Relaxed structures: Pnma Cr3C(010) on P63mc AlN(10-10)

2 cells of Cr3C(010) on 3 of AlN(10-10), with [100] along [0001]; the film is strained by +4.1% and −4.2% in the plane and −0.4% along its normal. The learned potential PET-MAD placed the film on the substrate, for up to three pairs of terminations. DFT then relaxed up to 6 Å on each side of the interface, with the rest of the substrate held and the rest of the film rigid, and the same atoms of each slab alone.

The interface (42 Al, 16 C, 48 Cr and 42 N atoms), relaxed in r2SCAN+rVV10:
148
Lattice="0 4.9718 0 -9.3047 0 0 0 0 44.8" pbc="T T F"
N -6.205 3.088 7.284
N -3.103 3.088 7.284
N -0.002 3.088 7.284
Al -6.206 4.838 7.48
Al -3.104 4.838 7.48
Al -0.003 4.838 7.48
N -7.756 0.605 8.113
N -4.655 0.605 8.113
N -1.553 0.605 8.113
Al -7.755 2.504 8.05
Al -4.653 2.504 8.05
Al -1.552 2.504 8.05
N -7.755 3.065 9.923
N -4.654 3.065 9.923
N -1.552 3.065 9.923
Al -7.755 4.949 9.96
Al -4.654 4.949 9.96
Al -1.552 4.949 9.96
N -6.205 0.586 10.81
N -3.103 0.586 10.81
N -0.002 0.586 10.81
Al -6.204 2.49 10.806
Al -3.103 2.49 10.806
Al -0.001 2.49 10.806
N -6.203 3.066 12.604
N -3.102 3.066 12.604
N 0 3.066 12.604
Al -6.203 4.963 12.604
Al -3.102 4.963 12.604
Al 0 4.963 12.604
N -7.754 0.58 13.5
N -4.652 0.58 13.5
N -1.551 0.58 13.5
Al -7.754 2.478 13.5
Al -4.652 2.478 13.5
Al -1.551 2.478 13.5
N -7.754 3.066 15.29
N -4.652 3.066 15.29
N -1.551 3.066 15.29
Al -7.754 4.963 15.29
Al -4.652 4.963 15.29
Al -1.551 4.963 15.29
N -6.203 0.58 16.186
N -3.102 0.58 16.186
N 0 0.58 16.186
Al -6.203 2.478 16.186
Al -3.102 2.478 16.186
Al 0 2.478 16.186
N -6.203 3.066 17.976
N -3.102 3.066 17.976
N 0 3.066 17.976
Al -6.203 4.963 17.976
Al -3.102 4.963 17.976
Al 0 4.963 17.976
N -7.754 0.58 18.872
N -4.652 0.58 18.872
N -1.551 0.58 18.872
Al -7.754 2.478 18.872
Al -4.652 2.478 18.872
Al -1.551 2.478 18.872
N -7.745 3.066 20.629
Al -4.652 0.001 20.673
Al -1.556 0.005 20.696
N -4.646 3.074 20.666
N -1.566 3.07 20.674
Al -7.747 4.955 20.658
Al -9.288 2.464 21.498
Al -6.207 2.47 21.527
N -9.274 0.576 21.571
N -6.209 0.578 21.575
N -3.124 0.606 21.596
Al -3.115 2.503 21.597
N -9.239 3.076 23.24
N -6.245 3.061 23.279
Al -3.155 0.075 23.433
N -3.123 3.154 23.438
Al -9.24 4.939 23.388
Al -6.191 4.924 23.362
N -1.517 0.669 24.079
Al -1.455 2.556 24.128
Al -7.799 2.392 24.241
N -4.719 0.661 24.32
Al -4.737 2.543 24.294
N -7.692 0.479 24.433
Cr -6.137 0.989 25.945
Cr -1.488 0.867 25.958
Cr -2.882 3.436 26.071
Cr -7.207 3.834 26.111
Cr -3.988 0.542 26.527
Cr -8.646 0.622 26.609
Cr -0.383 3.043 26.647
Cr -5.135 3.056 26.752
C -5.394 1.477 27.948
C -0.734 1.468 27.927
Cr -7.321 2.252 27.9
Cr -2.603 2.261 27.887
C -8.356 4.007 27.905
C -3.705 3.991 27.94
Cr -1.808 4.734 27.927
Cr -6.454 4.789 28.005
Cr -4.089 0.551 29.149
Cr -0.303 3.028 29.121
Cr -8.748 0.551 29.159
Cr -4.968 3.029 29.187
Cr -1.765 1.235 29.972
Cr -6.429 1.257 29.981
Cr -7.314 3.71 29.971
Cr -2.64 3.724 29.966
C -7.735 0.308 31.205
C -3.082 0.308 31.205
Cr -8.768 2.012 31.207
Cr -4.115 2.012 31.207
C -5.982 2.792 31.21
C -1.33 2.792 31.21
Cr -4.949 4.498 31.209
Cr -0.297 4.498 31.209
Cr -6.403 1.244 32.462
Cr -1.751 1.244 32.462
Cr -7.315 3.731 32.464
Cr -2.663 3.731 32.464
Cr -8.727 0.529 33.222
Cr -4.074 0.529 33.222
Cr -4.988 3.011 33.219
Cr -0.336 3.011 33.219
C -5.425 1.456 34.457
C -0.772 1.456 34.457
Cr -7.252 2.267 34.519
Cr -2.6 2.267 34.519
C -8.291 3.942 34.462
C -3.639 3.942 34.462
Cr -6.465 4.753 34.52
Cr -1.813 4.753 34.52
Cr -8.778 0.515 35.69
Cr -4.126 0.515 35.69
Cr -4.94 2.997 35.69
Cr -0.287 2.997 35.69
Cr -6.418 1.204 36.629
Cr -1.766 1.204 36.629
Cr -7.304 3.691 36.625
Cr -2.652 3.691 36.625
C -7.856 0.33 37.564
C -3.204 0.33 37.564
Cr -8.728 2.066 37.602
Cr -4.076 2.066 37.602
C -5.868 2.816 37.562
C -1.215 2.816 37.562
Cr -4.995 4.552 37.598
Cr -0.343 4.552 37.598

The strained slab of Pnma Cr3C(010) alone (16 C and 48 Cr atoms), relaxed in r2SCAN+rVV10:
64
Lattice="0 4.9718 0 -9.3047 0 0 0 0 25.6" pbc="T T F"
Cr -6.121 0.978 6.988
Cr -1.469 0.978 6.988
Cr -7.526 3.463 6.988
Cr -2.874 3.463 6.988
Cr -8.614 0.569 7.639
Cr -3.962 0.569 7.639
Cr -5.036 3.056 7.639
Cr -0.383 3.056 7.639
Cr -7.229 2.269 8.85
Cr -2.577 2.269 8.85
Cr -6.419 4.755 8.85
Cr -1.767 4.755 8.85
C -5.355 1.474 8.926
C -0.703 1.474 8.926
C -8.293 3.959 8.926
C -3.64 3.959 8.926
Cr -8.706 0.532 10.12
Cr -4.054 0.532 10.12
Cr -4.942 3.018 10.12
Cr -0.29 3.018 10.12
Cr -6.386 1.223 10.938
Cr -1.734 1.223 10.938
Cr -7.261 3.708 10.938
Cr -2.609 3.708 10.938
C -7.701 0.292 12.172
C -3.048 0.292 12.172
Cr -8.734 1.996 12.173
Cr -4.081 1.996 12.173
C -5.948 2.777 12.177
C -1.296 2.777 12.177
Cr -4.915 4.482 12.176
Cr -0.263 4.482 12.176
Cr -6.369 1.229 13.428
Cr -1.717 1.229 13.428
Cr -7.281 3.716 13.43
Cr -2.629 3.716 13.43
Cr -8.692 0.513 14.188
Cr -4.04 0.513 14.188
Cr -4.954 2.995 14.185
Cr -0.301 2.995 14.185
C -5.39 1.441 15.423
C -0.738 1.441 15.423
C -8.257 3.926 15.428
C -3.604 3.926 15.428
Cr -7.218 2.251 15.485
Cr -2.566 2.251 15.485
Cr -6.431 4.738 15.487
Cr -1.779 4.738 15.487
Cr -8.744 0.5 16.656
Cr -4.091 0.5 16.656
Cr -4.905 2.982 16.656
Cr -0.253 2.982 16.656
Cr -6.384 1.189 17.595
Cr -1.732 1.189 17.595
Cr -7.27 3.676 17.591
Cr -2.618 3.676 17.591
C -7.822 0.315 18.531
C -3.169 0.315 18.531
C -5.833 2.801 18.529
C -1.181 2.801 18.529
Cr -8.694 2.05 18.568
Cr -4.042 2.05 18.568
Cr -4.961 4.536 18.564
Cr -0.309 4.536 18.564

The interface (42 Al, 16 C, 48 Cr and 42 N atoms), relaxed in r2SCAN+rVV10:
148
Lattice="0 4.9718 0 -9.3047 0 0 0 0 44.8" pbc="T T F"
N -6.205 3.088 7.162
N -3.103 3.088 7.162
N -0.002 3.088 7.162
Al -6.206 4.838 7.358
Al -3.104 4.838 7.358
Al -0.003 4.838 7.358
Al -7.755 2.504 7.928
Al -4.653 2.504 7.928
Al -1.552 2.504 7.928
N -7.756 0.605 7.991
N -4.655 0.605 7.991
N -1.553 0.605 7.991
N -7.755 3.065 9.801
N -4.654 3.065 9.801
N -1.552 3.065 9.801
Al -7.755 4.949 9.837
Al -4.654 4.949 9.837
Al -1.552 4.949 9.837
N -6.205 0.586 10.687
N -3.103 0.586 10.687
N -0.002 0.586 10.687
Al -6.204 2.49 10.683
Al -3.103 2.49 10.683
Al -0.001 2.49 10.683
N -6.203 3.066 12.482
N -3.102 3.066 12.482
N 0 3.066 12.482
Al -6.203 4.963 12.482
Al -3.102 4.963 12.482
Al 0 4.963 12.482
N -7.754 0.58 13.377
N -4.652 0.58 13.377
N -1.551 0.58 13.377
Al -7.754 2.478 13.377
Al -4.652 2.478 13.377
Al -1.551 2.478 13.377
N -7.754 3.066 15.168
N -4.652 3.066 15.168
N -1.551 3.066 15.168
Al -7.754 4.963 15.168
Al -4.652 4.963 15.168
Al -1.551 4.963 15.168
N -6.203 0.58 16.063
N -3.102 0.58 16.063
N 0 0.58 16.063
Al -6.203 2.478 16.063
Al -3.102 2.478 16.063
Al 0 2.478 16.063
N -6.203 3.066 17.854
N -3.102 3.066 17.854
N 0 3.066 17.854
Al -6.203 4.963 17.854
Al -3.102 4.963 17.854
Al 0 4.963 17.854
N -7.754 0.58 18.749
N -4.652 0.58 18.749
N -1.551 0.58 18.749
Al -7.754 2.478 18.749
Al -4.652 2.478 18.749
Al -1.551 2.478 18.749
Al -1.552 0.005 20.549
N -7.763 3.065 20.522
N -4.658 3.063 20.535
N -1.542 3.079 20.531
Al -7.75 4.958 20.547
Al -4.662 4.965 20.571
N -9.293 0.594 21.432
Al -9.303 2.487 21.439
Al -6.226 2.454 21.392
Al -3.087 2.49 21.406
N -6.221 0.558 21.506
N -3.105 0.598 21.461
Al -0.018 0.005 23.221
N -6.246 3.027 23.151
N -9.28 3.098 23.22
N -3.09 3.123 23.177
Al -3.057 0.048 23.293
Al -6.267 4.906 23.357
Al -4.67 2.47 23.934
N -1.499 0.686 24.098
Al -1.57 2.569 24.14
N -4.663 0.515 24.206
Al -7.702 2.4 24.165
N -7.857 0.498 24.335
Cr -0.348 1.184 25.857
Cr -8.579 3.913 25.892
Cr -4.074 3.875 25.986
Cr -4.83 1.351 26.058
Cr -7.253 0.539 26.889
Cr -6.448 3.014 26.888
Cr -1.644 2.958 26.883
Cr -2.52 0.536 26.987
C -8.287 2.232 27.035
C -3.489 2.251 27.129
C -5.46 4.697 27.126
C -0.727 4.675 27.093
Cr -4.916 1.307 28.326
Cr -0.248 1.298 28.288
Cr -8.685 3.789 28.29
Cr -4.025 3.792 28.287
Cr -7.244 1.99 29.011
Cr -2.587 1.991 29.046
Cr -6.381 4.492 29.037
Cr -1.728 4.491 29.039
Cr -8.731 0.251 30.301
Cr -4.077 0.26 30.303
C -1.294 1.047 30.31
C -5.958 1.051 30.314
Cr -0.216 2.74 30.302
Cr -4.886 2.753 30.311
C -7.648 3.526 30.3
C -3.008 3.531 30.312
Cr -7.264 1.987 31.567
Cr -2.611 1.987 31.567
Cr -6.352 4.472 31.565
Cr -1.7 4.472 31.565
Cr -4.936 1.266 32.322
Cr -0.284 1.266 32.322
Cr -8.675 3.756 32.325
Cr -4.023 3.756 32.325
Cr -7.221 0.525 33.568
Cr -2.568 0.525 33.568
C -8.26 2.212 33.589
C -3.608 2.212 33.589
Cr -6.393 3.011 33.565
Cr -1.74 3.011 33.565
C -5.35 4.697 33.587
C -0.698 4.697 33.587
Cr -4.932 1.273 34.829
Cr -0.28 1.273 34.829
Cr -8.68 3.758 34.829
Cr -4.027 3.758 34.829
Cr -7.256 1.932 35.627
Cr -2.604 1.932 35.627
Cr -6.355 4.418 35.624
Cr -1.703 4.418 35.624
C -5.846 1.028 36.823
C -1.193 1.028 36.823
C -7.764 3.516 36.822
C -3.111 3.516 36.822
Cr -8.709 0.239 36.922
Cr -4.057 0.239 36.922
Cr -4.902 2.726 36.921
Cr -0.249 2.726 36.921
Cr -7.314 1.849 37.821
Cr -2.662 1.849 37.821
Cr -6.296 4.332 37.822
Cr -1.644 4.332 37.822

The strained slab of Pnma Cr3C(010) alone (16 C and 48 Cr atoms), relaxed in r2SCAN+rVV10:
64
Lattice="0 4.9718 0 -9.3047 0 0 0 0 25.6" pbc="T T F"
Cr -4.959 1.257 6.839
Cr -0.307 1.257 6.839
Cr -4.092 3.75 6.838
Cr -8.745 3.75 6.838
Cr -7.284 0.437 7.785
Cr -2.632 0.437 7.785
Cr -6.424 2.924 7.785
Cr -1.771 2.924 7.785
C -8.232 2.146 7.917
C -3.579 2.146 7.917
C -5.476 4.631 7.919
C -0.824 4.631 7.919
Cr -4.979 1.234 9.13
Cr -0.327 1.234 9.13
Cr -8.726 3.72 9.131
Cr -4.074 3.72 9.131
Cr -7.309 1.92 9.897
Cr -2.657 1.92 9.897
Cr -6.398 4.407 9.898
Cr -1.746 4.407 9.898
Cr -8.777 0.19 11.16
Cr -4.124 0.19 11.16
C -6.004 0.978 11.162
C -1.352 0.978 11.162
Cr -4.931 2.676 11.161
Cr -0.279 2.676 11.161
C -7.704 3.463 11.161
C -3.052 3.463 11.161
Cr -7.31 1.918 12.423
Cr -2.658 1.918 12.423
Cr -6.398 4.403 12.421
Cr -1.746 4.403 12.421
Cr -4.983 1.197 13.178
Cr -0.331 1.197 13.178
Cr -8.722 3.687 13.181
Cr -4.069 3.687 13.181
Cr -7.267 0.457 14.424
Cr -2.615 0.457 14.424
C -8.307 2.143 14.445
C -3.654 2.143 14.445
Cr -6.439 2.942 14.421
Cr -1.787 2.942 14.421
C -5.396 4.629 14.444
C -0.744 4.629 14.444
Cr -4.979 1.204 15.685
Cr -0.326 1.204 15.685
Cr -8.726 3.69 15.685
Cr -4.074 3.69 15.685
Cr -7.303 1.863 16.483
Cr -2.651 1.863 16.483
Cr -6.402 4.349 16.481
Cr -1.749 4.349 16.481
C -5.892 0.959 17.679
C -1.24 0.959 17.679
C -7.81 3.447 17.678
C -3.158 3.447 17.678
Cr -8.756 0.17 17.778
Cr -4.103 0.17 17.778
Cr -4.948 2.657 17.777
Cr -0.296 2.657 17.777
Cr -7.361 1.78 18.677
Cr -2.709 1.78 18.677
Cr -6.342 4.264 18.678
Cr -1.69 4.264 18.678

The interface (42 Al, 16 C, 48 Cr and 42 N atoms), relaxed in r2SCAN+rVV10:
148
Lattice="0 4.9718 0 -9.3047 0 0 0 0 44.8" pbc="T T F"
N -6.205 3.088 7.125
N -3.103 3.088 7.125
N -0.002 3.088 7.125
Al -6.206 4.838 7.321
Al -3.104 4.838 7.321
Al -0.003 4.838 7.321
Al -7.755 2.504 7.891
Al -4.653 2.504 7.891
Al -1.552 2.504 7.891
N -7.756 0.605 7.954
N -4.655 0.605 7.954
N -1.553 0.605 7.954
N -7.755 3.065 9.764
N -4.654 3.065 9.764
N -1.552 3.065 9.764
Al -7.755 4.949 9.8
Al -4.654 4.949 9.8
Al -1.552 4.949 9.8
Al -6.204 2.49 10.647
Al -3.103 2.49 10.647
Al -0.001 2.49 10.647
N -6.205 0.586 10.651
N -3.103 0.586 10.651
N -0.002 0.586 10.651
N -6.203 3.066 12.445
N -3.102 3.066 12.445
N 0 3.066 12.445
Al -6.203 4.963 12.445
Al -3.102 4.963 12.445
Al 0 4.963 12.445
N -7.754 0.58 13.341
N -4.652 0.58 13.341
N -1.551 0.58 13.341
Al -7.754 2.478 13.341
Al -4.652 2.478 13.341
Al -1.551 2.478 13.341
N -7.754 3.066 15.131
N -4.652 3.066 15.131
N -1.551 3.066 15.131
Al -7.754 4.963 15.131
Al -4.652 4.963 15.131
Al -1.551 4.963 15.131
N -6.203 0.58 16.026
N -3.102 0.58 16.026
N 0 0.58 16.026
Al -6.203 2.478 16.026
Al -3.102 2.478 16.026
Al 0 2.478 16.026
N -6.203 3.066 17.817
N -3.102 3.066 17.817
N 0 3.066 17.817
Al -6.203 4.963 17.817
Al -3.102 4.963 17.817
Al 0 4.963 17.817
N -7.754 0.58 18.713
N -4.652 0.58 18.713
N -1.551 0.58 18.713
Al -7.754 2.478 18.713
Al -4.652 2.478 18.713
Al -1.551 2.478 18.713
Al -7.746 0 20.512
N -7.756 3.072 20.512
N -4.66 3.068 20.512
N -1.538 3.068 20.494
Al -4.668 4.971 20.518
Al -1.545 4.96 20.491
N -6.212 0.589 21.44
N -3.092 0.582 21.372
N -0.004 0.585 21.377
Al -6.214 2.486 21.417
Al -3.087 2.472 21.366
Al -0.001 2.477 21.411
N -3.057 3.077 23.137
Al -3.095 4.941 23.146
N -6.219 3.107 23.228
N -0.01 3.083 23.214
Al -9.281 4.955 23.156
Al -6.244 0.033 23.289
N -4.605 0.638 23.986
N -1.546 0.558 24.008
Al -4.603 2.508 23.978
N -7.832 0.634 24.073
Al -7.757 2.49 24.126
Al -1.577 2.458 24.136
C -1.318 0.196 25.441
Cr -4.285 0.822 25.899
Cr -8.651 0.833 26.015
C -3.381 2.541 26.086
C -7.828 2.625 26.221
Cr -0.379 3.517 26.213
C -5.958 0.078 26.395
Cr -5.125 3.309 26.369
Cr -1.83 1.631 26.759
Cr -2.604 4.221 26.866
Cr -6.453 1.651 27.33
Cr -7.356 4.182 27.298
Cr -8.769 2.298 28.09
Cr -4.041 2.368 28.109
Cr -0.301 4.892 28.118
Cr -4.862 4.863 28.163
Cr -1.777 3.069 29.109
Cr -2.509 0.594 29.177
C -5.361 1.445 29.345
Cr -6.426 3.148 29.327
C -8.3 3.901 29.304
Cr -7.226 0.646 29.37
C -3.576 3.891 29.407
C -0.707 1.413 29.45
Cr -4.004 2.333 30.602
Cr -8.694 2.374 30.587
Cr -0.293 4.804 30.612
Cr -4.886 4.869 30.595
Cr -6.343 1.659 31.355
Cr -1.691 1.659 31.355
Cr -7.257 4.14 31.352
Cr -2.605 4.14 31.352
C -5.929 0.109 32.611
C -1.276 0.109 32.611
Cr -8.713 0.89 32.607
Cr -4.061 0.89 32.607
C -7.675 2.595 32.607
C -3.023 2.595 32.607
Cr -4.89 3.376 32.611
Cr -0.238 3.376 32.611
Cr -6.353 1.663 33.831
Cr -1.701 1.663 33.831
Cr -7.249 4.147 33.831
Cr -2.597 4.147 33.831
Cr -8.671 2.342 34.633
Cr -4.019 2.342 34.633
Cr -4.929 4.83 34.634
Cr -0.276 4.83 34.634
C -5.317 1.402 35.841
C -0.664 1.402 35.841
C -8.281 3.89 35.839
C -3.628 3.89 35.839
Cr -7.218 0.614 35.91
Cr -2.565 0.614 35.91
Cr -6.383 3.097 35.909
Cr -1.73 3.097 35.909
Cr -8.612 2.33 37.126
Cr -3.959 2.33 37.126
Cr -4.991 4.809 37.128
Cr -0.339 4.809 37.128
Cr -6.146 1.977 37.748
Cr -1.493 1.977 37.748
Cr -7.449 4.463 37.747
Cr -2.796 4.463 37.747

The strained slab of Pnma Cr3C(010) alone (16 C and 48 Cr atoms), relaxed in r2SCAN+rVV10:
64
Lattice="0 4.9718 0 -9.3047 0 0 0 0 25.6" pbc="T T F"
Cr -8.758 0.748 6.988
Cr -4.107 0.748 6.988
C -7.878 2.478 7.023
C -3.227 2.478 7.022
Cr -5.02 3.233 6.989
Cr -0.366 3.233 6.989
C -5.9 4.963 7.023
C -1.246 4.963 7.022
Cr -6.469 1.569 7.993
Cr -1.817 1.569 7.99
Cr -7.309 4.055 7.995
Cr -2.656 4.055 7.993
Cr -8.814 2.262 8.928
Cr -4.161 2.262 8.928
Cr -4.961 4.749 8.928
Cr -0.309 4.75 8.928
Cr -7.273 0.542 10.1
Cr -2.621 0.541 10.099
Cr -6.498 3.026 10.098
Cr -1.845 3.026 10.097
C -5.437 1.324 10.174
C -0.785 1.324 10.175
C -8.334 3.811 10.171
C -3.681 3.811 10.171
Cr -8.779 2.265 11.415
Cr -4.126 2.265 11.415
Cr -4.992 4.75 11.415
Cr -0.34 4.749 11.416
Cr -6.426 1.562 12.176
Cr -1.774 1.562 12.176
Cr -7.34 4.044 12.173
Cr -2.688 4.044 12.173
C -6.011 0.013 13.432
C -1.359 0.013 13.432
Cr -8.796 0.794 13.428
Cr -4.144 0.794 13.428
C -7.758 2.499 13.428
C -3.106 2.499 13.428
Cr -4.973 3.28 13.432
Cr -0.321 3.28 13.432
Cr -6.436 1.566 14.652
Cr -1.784 1.566 14.652
Cr -7.332 4.051 14.652
Cr -2.68 4.051 14.652
Cr -8.754 2.246 15.454
Cr -4.102 2.246 15.454
Cr -5.012 4.733 15.455
Cr -0.359 4.733 15.455
Cr -7.301 0.517 16.731
Cr -2.648 0.517 16.731
C -5.4 1.306 16.662
C -0.747 1.306 16.662
Cr -6.465 3.001 16.729
Cr -1.813 3.001 16.729
C -8.364 3.794 16.66
C -3.711 3.794 16.66
Cr -8.695 2.233 17.947
Cr -4.042 2.233 17.947
Cr -5.074 4.712 17.948
Cr -0.421 4.712 17.948
Cr -6.229 1.881 18.568
Cr -1.576 1.881 18.568
Cr -7.532 4.367 18.567
Cr -2.879 4.367 18.567
